Relaxed structures from a DFT study of the aqueous equilibrium [Fe(C6H4O2)(H2O)4]⁺ ⇌ [Fe(C6H4O2)(OH)(H2O)3] + H⁺; ligand, in any protonation state: catecholate

They can include metastable forms and fragments. Learned potentials proposed many of the starting structures.

A dissolved species (6 C, 1 Fe, 12 H and 6 O atoms, charge +1, sextet), relaxed in B3LYP-D4 in a continuum of water:
25
pbc="F F F"
Fe 1.253 0.727 -0.18
O 0.284 -0.368 1.238
C -0.892 -0.77 0.857
C -1.758 -1.555 1.659
C -2.994 -1.935 1.163
C -3.41 -1.549 -0.141
C -2.591 -0.783 -0.952
C -1.318 -0.375 -0.48
O -0.484 0.344 -1.171
H -1.43 -1.847 2.659
H -3.664 -2.54 1.779
H -4.392 -1.864 -0.502
H -2.902 -0.481 -1.956
O 2.204 -0.995 -1.112
O 0.51 2.611 0.602
O 2.203 1.857 -1.718
O 2.928 0.94 1.162
H 1.799 -1.849 -0.889
H 3.154 -1.108 -0.946
H -0.432 2.782 0.446
H 0.971 3.425 0.344
H 1.826 2.724 -1.938
H 2.374 1.416 -2.567
H 2.954 0.303 1.895
H 3.806 0.892 0.748

A dissolved species (6 C, 1 Fe, 14 H and 7 O atoms, charge +1, sextet), relaxed in B3LYP-D4 in a continuum of water:
28
pbc="F F F"
Fe 1.384 0.156 -0.992
O -0.246 -1.747 1.259
C -1.224 -0.93 1.44
C -2.287 -1.221 2.35
C -3.328 -0.339 2.545
C -3.378 0.9 1.84
C -2.383 1.233 0.95
C -1.28 0.355 0.709
O -0.359 0.684 -0.124
H -2.243 -2.171 2.888
H -4.128 -0.587 3.247
H -4.213 1.583 2.012
H -2.405 2.178 0.401
O 2.123 -0.496 0.937
O 0.74 -1.917 -1.22
O 2.15 2.142 -0.714
O 3.262 -0.285 -1.967
O 0.608 0.618 -2.947
H 1.349 -1.021 1.27
H 2.879 -1.104 0.928
H 0.252 -2.037 -0.362
H 0.081 -2.034 -1.923
H 2.732 2.503 -1.403
H 1.488 2.831 -0.54
H 4.042 -0.391 -1.398
H 3.27 -1.053 -2.562
H 1.241 0.902 -3.627
H -0.128 1.25 -2.994

A dissolved species (6 C, 1 Fe, 10 H and 5 O atoms, charge +1, sextet), relaxed in B3LYP-D4 in a continuum of water:
22
pbc="F F F"
Fe -0.81 0.847 -1.116
O -0.723 -1.079 -0.518
C 0.107 -1.291 0.461
C 0.329 -2.561 1.044
C 1.234 -2.684 2.085
C 1.95 -1.556 2.585
C 1.762 -0.302 2.044
C 0.841 -0.129 0.972
O 0.599 1.002 0.406
H -0.22 -3.423 0.66
H 1.407 -3.664 2.537
H 2.654 -1.697 3.408
H 2.302 0.572 2.416
O -2.242 0.531 -2.633
O -1.987 2.293 -0.179
O 0.55 1.656 -2.477
H -3.143 0.88 -2.54
H 1.349 2.11 -2.162
H -1.607 2.85 0.52
H 0.246 2.141 -3.262
H -1.998 0.65 -3.565
H -2.598 2.855 -0.683

A dissolved species (6 C, 1 Fe, 12 H and 6 O atoms, charge +1, sextet), relaxed in B3LYP-D4 in a continuum of water:
25
pbc="F F F"
Fe 1.253 -0.562 -0.286
O -0.507 -0.01 -1.165
C -1.365 0.488 -0.326
C -2.658 0.941 -0.69
C -3.5 1.461 0.278
C -3.089 1.548 1.636
C -1.834 1.115 2.03
C -0.943 0.576 1.068
O 0.25 0.146 1.345
H -2.965 0.87 -1.737
H -4.497 1.81 -0.001
H -3.777 1.964 2.376
H -1.509 1.178 3.071
O 2.205 1.353 -0.638
O 2.059 -1.231 -2.163
O 2.976 -1.072 0.886
O 0.595 -2.6 0.062
H 1.005 -3.304 -0.465
H 2.893 1.395 -1.322
H 3.275 -1.996 0.864
H 2.795 -0.721 -2.538
H 3.774 -0.531 0.771
H -0.363 -2.744 -0.008
H 1.599 2.086 -0.833
H 2.328 -2.163 -2.213

A dissolved species (6 C, 1 Fe, 10 H and 5 O atoms, charge +1, sextet), relaxed in B3LYP-D4 in a continuum of water:
22
pbc="F F F"
Fe 0.405 -1.111 1.149
O 0.887 -0.494 -0.774
C 0.167 0.497 -1.172
C 0.295 1.111 -2.45
C -0.526 2.169 -2.782
C -1.501 2.656 -1.862
C -1.658 2.089 -0.61
C -0.836 1.002 -0.229
O -0.911 0.406 0.924
H 1.046 0.727 -3.143
H -0.433 2.646 -3.761
H -2.135 3.496 -2.158
H -2.404 2.461 0.096
O 2.37 -0.81 1.781
O 0.088 -3.057 0.472
O -0.186 -1.64 3.109
H 2.732 -1.297 2.539
H 3.089 -0.727 1.134
H 0.208 -3.818 1.063
H 0.412 -3.329 -0.402
H -1.088 -1.97 3.251
H -0.021 -1.004 3.825

A dissolved species (6 C, 1 Fe, 12 H and 6 O atoms, charge +1, sextet), relaxed in B3LYP-D4 in a continuum of water:
25
pbc="F F F"
Fe -1.28 0.502 -0.546
O 0.635 1.133 -0.215
C 1.391 0.225 0.325
C 2.757 0.422 0.651
C 3.479 -0.61 1.226
C 2.873 -1.867 1.495
C 1.542 -2.097 1.19
C 0.769 -1.065 0.6
O -0.484 -1.188 0.281
H 3.214 1.392 0.441
H 4.532 -0.46 1.478
H 3.47 -2.661 1.95
H 1.067 -3.06 1.393
O -0.836 -0.084 -2.586
O -1.885 2.381 -1.381
O -3.211 -0.392 -0.793
O -2.025 1.204 1.364
H -3.659 -0.687 0.017
H -1.825 3.16 -0.804
H -0.189 -0.801 -2.684
H -2.661 1.937 1.362
H -1.353 1.442 2.023
H -1.584 -0.327 -3.155
H -1.46 2.638 -2.216
H -3.274 -1.136 -1.415

A dissolved species (6 C, 1 Fe, 14 H and 7 O atoms, charge +1, sextet), relaxed in B3LYP-D4 in a continuum of water:
28
pbc="F F F"
Fe -1.341 1.042 -0.253
O 1.993 0.624 -0.432
C 1.999 -0.585 0.009
C 3.214 -1.321 0.166
C 3.216 -2.614 0.645
C 1.997 -3.262 1.003
C 0.796 -2.603 0.873
C 0.736 -1.261 0.378
O -0.394 -0.662 0.264
H 4.146 -0.819 -0.108
H 4.16 -3.153 0.755
H 2.023 -4.286 1.381
H -0.149 -3.083 1.141
O -2.596 0.877 1.491
O -2.774 -0.038 -1.439
O -0.056 1.321 -1.992
O -2.467 2.819 -0.755
O 0.168 2.19 0.797
H -3.024 1.69 1.803
H -2.17 0.485 2.271
H -2.879 -0.984 -1.242
H -3.675 0.321 -1.489
H 0.813 1.028 -1.603
H -0.252 0.699 -2.71
H -2.228 3.636 -0.289
H -2.498 3.058 -1.696
H 0.242 3.127 0.553
H 0.998 1.754 0.476

A dissolved species (6 C, 1 Fe, 12 H and 6 O atoms, charge +1, sextet), relaxed in B3LYP-D4 in a continuum of water:
25
pbc="F F F"
Fe 0.66 0.599 -1.078
O -1.146 0.648 -0.128
C -1.222 -0.174 0.875
C -2.369 -0.317 1.696
C -2.352 -1.221 2.744
C -1.201 -2.012 3.012
C -0.063 -1.9 2.232
C -0.041 -0.985 1.149
O 0.981 -0.811 0.365
H -3.249 0.295 1.483
H -3.234 -1.333 3.379
H -1.22 -2.716 3.847
H 0.827 -2.503 2.43
O 0.052 2.124 -2.462
O 2.634 0.331 -1.879
O 1.528 2.161 0.151
O -0.05 -0.824 -2.549
H 0.583 2.937 -2.5
H -0.091 1.856 -3.384
H 2.713 0.096 -2.818
H 3.271 1.049 -1.73
H 1.064 2.347 0.983
H 1.686 3.026 -0.261
H -0.251 -1.712 -2.212
H 0.489 -0.961 -3.345

A dissolved species (6 C, 1 Fe, 12 H and 6 O atoms, charge +1, sextet), relaxed in B3LYP-D4 in a continuum of water:
25
pbc="F F F"
Fe -1.034 -0.125 0.956
O -0.743 -0.158 -1.061
C 0.491 0.062 -1.402
C 0.948 0.091 -2.744
C 2.285 0.334 -3.008
C 3.211 0.556 -1.951
C 2.802 0.535 -0.629
C 1.44 0.29 -0.319
O 0.967 0.253 0.891
H 0.229 -0.08 -3.549
H 2.64 0.357 -4.041
H 4.259 0.745 -2.192
H 3.506 0.704 0.189
O -1.514 1.994 0.982
O -0.663 -2.249 1.233
O -3.127 -0.506 0.598
O -1.218 -0.073 3.083
H -1.933 2.352 1.78
H -0.767 2.585 0.793
H -1.437 -2.811 1.398
H -0.177 -2.68 0.512
H -3.325 -1.266 0.025
H -3.663 -0.64 1.397
H -1.428 -0.895 3.555
H -1.747 0.625 3.503

A dissolved species with 12 outer waters (6 C, 1 Fe, 36 H and 18 O atoms, charge +1, sextet), relaxed in B3LYP-D4 in a continuum of water:
61
pbc="F F F"
Fe 0.305 -0.525 0.016
O -0.639 -1.473 1.514
C -1.822 -1.947 1.187
C -2.658 -2.667 2.066
C -3.894 -3.118 1.616
C -4.319 -2.865 0.292
C -3.51 -2.16 -0.594
C -2.255 -1.694 -0.161
O -1.412 -1.021 -0.926
H -2.32 -2.854 3.087
H -4.546 -3.675 2.293
H -5.295 -3.229 -0.039
H -3.828 -1.96 -1.62
O 1.215 -2.435 -0.553
O -0.316 1.369 0.63
O 1.182 0.312 -1.722
O 2.033 -0.171 1.243
H 1.605 -2.418 -1.454
H 1.921 -2.701 0.076
H -1.177 1.743 0.299
H 0.336 2.116 0.597
H 0.69 1.035 -2.204
H 1.429 -0.374 -2.394
H 2.53 -1.012 1.411
H 2.651 0.447 0.778
O -2.53 0.925 -2.575
H -1.721 1.381 -2.893
H -2.179 0.178 -2.042
O 2.842 -2.699 1.668
H 2.22 -2.759 2.44
H 3.696 -3.049 1.963
O 1.666 3.492 3.292
H 1.538 2.534 3.51
H 2.526 3.726 3.673
O -2.5 2.602 -0.356
H -1.928 3.334 -0.673
H -2.652 2.049 -1.159
O 1.476 3.417 0.578
H 1.614 3.516 1.554
H 2.247 2.915 0.235
O 3.271 1.571 -0.423
H 2.69 1.158 -1.102
H 4.172 1.556 -0.777
O 0.879 -2.473 3.533
H 1.128 -1.689 4.049
H 0.255 -2.119 2.851
O -0.4 4.285 -1.2
H -0.331 5.222 -1.434
H 0.308 4.112 -0.532
O -0.122 2.267 -3.004
H 0.28 2.557 -3.836
H -0.19 3.073 -2.431
O -1.024 -2.234 -3.407
H -1.212 -1.788 -2.549
H -1.493 -1.703 -4.068
O 1.244 0.801 3.723
H 0.283 0.68 3.767
H 1.498 0.444 2.841
O 1.641 -1.875 -3.209
H 0.702 -2.067 -3.466
H 2.196 -2.059 -3.981

A dissolved species (6 C, 1 Fe, 11 H and 6 O atoms, sextet), relaxed in B3LYP-D4 in a continuum of water:
24
pbc="F F F"
Fe -0.103 -1.421 -0.728
O -1.05 -0.758 0.879
C -0.737 0.478 1.23
C -1.29 1.148 2.338
C -0.893 2.456 2.623
C 0.055 3.107 1.81
C 0.615 2.459 0.707
C 0.232 1.14 0.399
O 0.702 0.442 -0.618
H -2.025 0.63 2.959
H -1.322 2.977 3.482
H 0.356 4.131 2.045
H 1.352 2.96 0.073
O -0.964 -3.137 -0.7
O 1.137 -1.785 -2.512
O 1.668 -2.162 0.351
O -1.536 -0.609 -2.191
H -0.716 -3.736 -1.42
H 0.956 -1.184 -3.253
H 2.094 -1.72 -2.357
H 2.393 -1.517 0.403
H 2.067 -2.973 -0.003
H -1.273 0.25 -2.56
H -1.718 -1.176 -2.958

A dissolved species (6 C, 1 Fe, 9 H and 5 O atoms, sextet), relaxed in B3LYP-D4 in a continuum of water:
21
pbc="F F F"
Fe -0.996 1.373 -0.506
O 0.478 0.965 0.727
C 0.662 -0.349 0.866
C 1.733 -0.93 1.561
C 1.823 -2.323 1.651
C 0.85 -3.145 1.057
C -0.227 -2.582 0.366
C -0.332 -1.186 0.265
O -1.327 -0.549 -0.349
H 2.485 -0.284 2.02
H 2.66 -2.775 2.19
H 0.934 -4.232 1.136
H -0.992 -3.209 -0.1
O -2.657 2.123 -0.058
O -0.644 1.077 -2.565
O 0.025 3.256 -0.843
H -0.746 1.83 -3.171
H 0.635 3.507 -0.13
H -2.728 3.085 -0.15
H -0.551 4.027 -0.98
H -1.084 0.32 -2.986

A dissolved species (6 C, 1 Fe, 13 H and 7 O atoms, sextet), relaxed in B3LYP-D4 in a continuum of water:
27
pbc="F F F"
Fe 1.215 1.286 0.67
O -0.975 1.116 -2.087
C -0.951 -0.22 -1.834
C -1.992 -1.013 -2.33
C -2.007 -2.396 -2.119
C -0.972 -3.001 -1.398
C 0.075 -2.219 -0.902
C 0.114 -0.828 -1.113
O 1.138 -0.099 -0.655
H -2.797 -0.524 -2.885
H -2.831 -2.996 -2.515
H -0.976 -4.08 -1.222
H 0.897 -2.673 -0.342
O 1.616 -0.322 2.165
O -0.895 0.746 1.352
O 0.422 2.64 -0.455
O 0.923 2.512 2.48
O 3.056 1.754 0.618
H 3.651 1.089 0.994
H 1.174 -0.214 3.022
H -0.113 3.31 -0.003
H 1.709 2.574 3.047
H -1.059 -0.211 1.359
H 1.318 -1.184 1.828
H -0.396 1.658 -1.468
H 0.208 2.188 3.052
H -1.555 1.107 0.739

A dissolved species (6 C, 1 Fe, 11 H and 6 O atoms, sextet), relaxed in B3LYP-D4 in a continuum of water:
24
pbc="F F F"
Fe -1.808 1.069 0.047
O 0.605 1.196 -0.09
C 1.132 -0.071 -0.056
C 2.49 -0.361 -0.129
C 2.908 -1.699 -0.082
C 1.961 -2.722 0.038
C 0.596 -2.423 0.11
C 0.156 -1.09 0.064
O -1.129 -0.745 0.126
H 3.21 0.456 -0.222
H 3.973 -1.934 -0.14
H 2.286 -3.765 0.074
H -0.15 -3.216 0.203
O -1.439 1.183 2.224
O -1.658 0.909 -2.154
O -1.735 2.957 -0.074
O -3.664 0.781 0.158
H 1.28 1.885 -0.199
H -0.853 0.474 2.538
H -1.001 2.011 2.482
H -1.277 1.706 -2.558
H -1.081 0.179 -2.434
H -0.861 3.365 -0.153
H -3.941 -0.146 0.226

A dissolved species (6 C, 1 Fe, 11 H and 6 O atoms, sextet), relaxed in B3LYP-D4 in a continuum of water:
24
pbc="F F F"
Fe 1.424 -0.471 0.129
O 0.512 1.201 0.633
C -0.671 1.331 0.032
C -1.601 2.339 0.328
C -2.812 2.394 -0.371
C -3.103 1.447 -1.366
C -2.187 0.435 -1.674
C -0.967 0.366 -0.984
O -0.025 -0.547 -1.215
H -1.365 3.071 1.106
H -3.536 3.18 -0.138
H -4.052 1.499 -1.906
H -2.404 -0.307 -2.447
O 0.081 -1.496 1.629
O 2.652 -0.538 1.934
O 2.937 0.134 -0.875
O 1.836 -2.601 -0.277
H 3.603 -0.689 1.814
H -0.798 -1.09 1.693
H 3.756 -0.361 -0.721
H 2.752 -2.863 -0.088
H 2.356 -1.18 2.6
H -0.083 -2.419 1.377
H 1.694 -2.833 -1.21

A dissolved species (6 C, 1 Fe, 9 H and 5 O atoms, sextet), relaxed in B3LYP-D4 in a continuum of water:
21
pbc="F F F"
Fe 0.13 -1.247 1.272
O 0.403 0.684 1.066
C -0.15 1.151 -0.055
C 0.008 2.461 -0.531
C -0.626 2.846 -1.718
C -1.421 1.936 -2.434
C -1.593 0.627 -1.971
C -0.964 0.225 -0.782
O -1.081 -0.987 -0.242
H 0.628 3.163 0.033
H -0.499 3.866 -2.089
H -1.91 2.251 -3.359
H -2.21 -0.091 -2.517
O 1.334 -2.458 0.032
O 1.845 -1.179 2.595
O -0.957 -2.142 2.512
H 2.602 -0.661 2.272
H -0.535 -2.402 3.345
H 1.876 -3.155 0.438
H 0.908 -2.855 -0.746
H 2.212 -2.033 2.878

A dissolved species (6 C, 1 Fe, 13 H and 7 O atoms, sextet), relaxed in B3LYP-D4 in a continuum of water:
27
pbc="F F F"
Fe -0.639 1.416 0.699
O 1.119 -0.296 -2.007
C 0.949 -1.428 -1.41
C 1.503 -2.634 -1.939
C 1.319 -3.856 -1.319
C 0.564 -3.953 -0.12
C 0.009 -2.816 0.434
C 0.175 -1.535 -0.169
O -0.354 -0.488 0.38
H 2.082 -2.557 -2.863
H 1.757 -4.758 -1.755
H 0.426 -4.924 0.36
H -0.575 -2.865 1.357
O -2.505 1.509 -0.575
O 1.383 1.581 1.616
O -1.654 1.251 2.338
O -0.638 3.68 0.881
O 0.272 1.937 -1.158
H -3.303 1.622 -0.033
H -2.51 2.263 -1.187
H 1.486 2.32 2.238
H 1.644 0.791 2.115
H -2.008 2.08 2.69
H -1.237 4.113 0.251
H -0.933 3.984 1.754
H 1.036 2.527 -1.072
H 0.632 1.036 -1.503

A dissolved species (6 C, 1 Fe, 9 H and 5 O atoms, sextet), relaxed in B3LYP-D4 in a continuum of water:
21
pbc="F F F"
Fe 0.173 -1.263 1.218
O 0.416 0.679 1.034
C -0.124 1.145 -0.093
C 0.025 2.46 -0.558
C -0.597 2.845 -1.751
C -1.372 1.93 -2.485
C -1.535 0.617 -2.034
C -0.917 0.214 -0.839
O -1.026 -1.002 -0.309
H 0.628 3.166 0.018
H -0.478 3.869 -2.114
H -1.851 2.246 -3.415
H -2.135 -0.105 -2.593
O 1.342 -2.53 -0.002
O 1.955 -1.207 2.449
O -0.938 -2.116 2.47
H 2.055 -1.936 3.084
H -0.496 -2.449 3.266
H 1.919 -3.188 0.422
H 0.894 -2.984 -0.734
H 2.06 -0.392 2.966

A dissolved species (6 C, 1 Fe, 11 H and 6 O atoms, sextet), relaxed in B3LYP-D4 in a continuum of water:
24
pbc="F F F"
Fe 1.343 0.117 0.865
O -0.624 0.56 0.606
C -1.124 0.035 -0.497
C -2.459 0.183 -0.919
C -2.884 -0.416 -2.106
C -1.991 -1.17 -2.892
C -0.664 -1.332 -2.495
C -0.214 -0.737 -1.301
O 1.022 -0.833 -0.843
H -3.147 0.771 -0.305
H -3.921 -0.297 -2.429
H -2.341 -1.632 -3.819
H 0.041 -1.915 -3.095
O 1.292 1.28 2.735
O 0.703 -1.541 2.166
O 1.814 2.067 -0.05
O 3.193 -0.391 0.96
H 3.671 -0.071 1.738
H 1.128 2.229 2.609
H 1.208 -1.654 2.987
H 2.511 2.581 0.389
H 1.051 2.665 -0.114
H -0.228 -1.488 2.438
H 0.621 0.986 3.373

A dissolved species (6 C, 1 Fe, 9 H and 5 O atoms, sextet), relaxed in B3LYP-D4 in a continuum of water:
21
pbc="F F F"
Fe 1.422 -0.572 -0.878
O 0.506 1.113 -0.454
C -0.424 0.953 0.488
C -1.329 1.948 0.884
C -2.259 1.673 1.893
C -2.291 0.414 2.516
C -1.393 -0.588 2.137
C -0.454 -0.329 1.126
O 0.46 -1.202 0.708
H -1.297 2.925 0.395
H -2.965 2.449 2.2
H -3.023 0.215 3.303
H -1.406 -1.571 2.613
O 1.795 0.309 -2.821
O 0.359 -2.009 -2
O 3.206 -0.989 -0.466
H 2.561 -0.042 -3.305
H 1.912 1.273 -2.809
H 0.74 -2.334 -2.833
H 0.03 -2.789 -1.523
H 3.852 -0.846 -1.174

A dissolved species (6 C, 1 Fe, 11 H and 6 O atoms, sextet), relaxed in B3LYP-D4 in a continuum of water:
24
pbc="F F F"
Fe 1.136 0.223 1.056
O 0.853 -0.735 -0.648
C -0.437 -0.864 -0.953
C -0.916 -1.385 -2.165
C -2.296 -1.485 -2.381
C -3.203 -1.067 -1.395
C -2.743 -0.544 -0.181
C -1.363 -0.437 0.053
O -0.825 0.039 1.174
H -0.201 -1.708 -2.926
H -2.666 -1.891 -3.325
H -4.279 -1.148 -1.574
H -3.441 -0.216 0.594
O 1.86 -1.089 2.253
O 1.196 1.628 2.733
O 3.19 0.739 0.476
O 0.753 2.188 0.033
H 1.46 -1.965 2.153
H 1.36 2.557 2.502
H 1.84 1.407 3.425
H 3.794 -0.013 0.589
H 3.313 1.033 -0.441
H 1.514 2.635 -0.372
H 0.1 2.101 -0.681

A dissolved species (6 C, 1 Fe, 9 H and 5 O atoms, sextet), relaxed in B3LYP-D4 in a continuum of water:
21
pbc="F F F"
Fe 1.13 -0.478 1.368
O 0.212 1.203 0.954
C -0.714 1.049 0.012
C -1.404 2.108 -0.602
C -2.379 1.83 -1.563
C -2.675 0.502 -1.916
C -1.999 -0.565 -1.314
C -1.012 -0.304 -0.352
O -0.314 -1.246 0.284
H -1.165 3.136 -0.317
H -2.916 2.652 -2.043
H -3.441 0.298 -2.668
H -2.223 -1.6 -1.582
O 1.31 -0.376 3.234
O 2.787 0.228 0.259
O 2.056 -2.438 1.241
H 1.777 -1.106 3.668
H 2.596 0.905 -0.412
H 2.972 -2.512 1.555
H 3.36 -0.43 -0.168
H 2.043 -2.856 0.364

A dissolved species with 12 outer waters (6 C, 1 Fe, 35 H and 18 O atoms, sextet), relaxed in B3LYP-D4 in a continuum of water:
60
pbc="F F F"
Fe 0.488 -0.092 0.159
O -0.162 1.72 0.671
C -1.226 2.119 -0.043
C -1.869 3.349 0.133
C -2.987 3.662 -0.651
C -3.462 2.751 -1.605
C -2.825 1.517 -1.791
C -1.704 1.195 -1.016
O -1.023 0.05 -1.114
H -1.491 4.048 0.884
H -3.491 4.623 -0.515
H -4.336 3.003 -2.211
H -3.187 0.801 -2.533
O -0.882 -1.063 1.594
O 1.851 -0.133 1.8
O 1.931 0.524 -1.048
O 0.937 -2.098 -0.341
H 2.568 0.555 1.816
H -1.66 -0.484 1.812
H 1.949 1.493 -1.063
H 1.823 -2.363 0.001
H 1.448 -0.189 2.702
H -1.277 -1.891 1.209
H 0.89 -2.363 -1.298
O -4.011 -1.744 -3.878
H -4.345 -2.606 -4.167
H -3.273 -1.958 -3.256
O 4.447 -0.144 -0.508
H 3.507 0.079 -0.774
H 4.349 -1.001 -0.052
O 3.916 1.569 1.535
H 4.595 1.65 2.222
H 4.301 0.994 0.822
O -0.743 2.058 3.329
H -0.422 2.006 2.397
H -0.327 1.287 3.762
O 3.328 -2.347 0.967
H 2.907 -1.647 1.514
H 3.538 -3.072 1.573
O -1.966 -2.234 -2.097
H -1.146 -2.563 -2.522
H -1.692 -1.335 -1.766
O 1.994 3.47 0.674
H 2.722 2.888 0.972
H 1.204 2.885 0.694
O -2.901 0.596 2.379
H -2.26 1.206 2.819
H -3.404 0.194 3.103
O 1.509 -0.212 -3.561
H 1.692 0.089 -2.619
H 2.359 -0.15 -4.02
O 0.335 -0.503 3.999
H 0.55 -1.141 4.696
H -0.215 -0.98 3.339
O 0.653 -2.675 -2.957
H 1.177 -3.38 -3.365
H 1.01 -1.813 -3.308
O -2.083 -3.214 0.466
H -2.052 -2.962 -0.492
H -1.552 -4.023 0.531

A dissolved species with 12 outer waters (6 C, 1 Fe, 37 H and 19 O atoms, sextet), relaxed in B3LYP-D4 in a continuum of water:
63
pbc="F F F"
Fe 1.068 -0.219 0.18
O -1.306 0.191 -2.348
C -1.053 -1.12 -2.637
C -2.013 -1.833 -3.36
C -1.798 -3.168 -3.719
C -0.601 -3.797 -3.357
C 0.362 -3.091 -2.631
C 0.158 -1.751 -2.242
O 1.083 -1.102 -1.538
H -2.937 -1.32 -3.64
H -2.561 -3.708 -4.284
H -0.415 -4.836 -3.64
H 1.306 -3.564 -2.345
O 1.731 -2.164 1.065
O -0.85 -1.095 0.715
O 0.132 1.342 -0.561
O 0.796 0.559 2.209
O 2.885 0.388 0.198
H 3.544 -0.316 0.061
H 1.81 -2.089 2.051
H -0.504 1.729 0.058
H 1.205 1.454 2.347
H -0.947 -2.05 0.51
H 1.072 -2.871 0.883
H -0.657 0.617 -1.682
H -0.158 0.666 2.488
H -1.648 -0.622 0.389
O 1.948 -1.461 3.664
H 1.51 -0.646 3.318
H 1.316 -1.844 4.29
O -1.682 1.822 -4.566
H -2.641 1.886 -4.691
H -1.574 1.249 -3.774
O -3.76 -0.782 2.301
H -3.633 -0.514 1.367
H -3.497 -1.714 2.325
O 3.524 2.897 0.452
H 3.383 1.904 0.33
H 4.481 3.041 0.492
O -0.143 4.436 1
H 0.332 4.281 0.149
H 0.464 4.033 1.66
O 1.369 3.634 -1.222
H 2.224 3.542 -0.751
H 0.94 2.749 -1.074
O 4.248 -2.209 -0.116
H 4.913 -2.439 0.549
H 3.384 -2.355 0.331
O -0.431 -3.772 0.334
H -0.41 -3.997 -0.613
H -0.835 -4.532 0.781
O 1.79 3.066 2.506
H 2.533 3.099 1.847
H 2.173 3.314 3.361
O -2.356 2.886 1.068
H -3.13 3.454 1.195
H -1.572 3.501 1.017
O -3.048 0.428 -0.152
H -2.796 1.316 0.185
H -2.671 0.381 -1.055
O -1.712 1.044 3.037
H -1.98 1.747 2.4
H -2.368 0.329 2.884
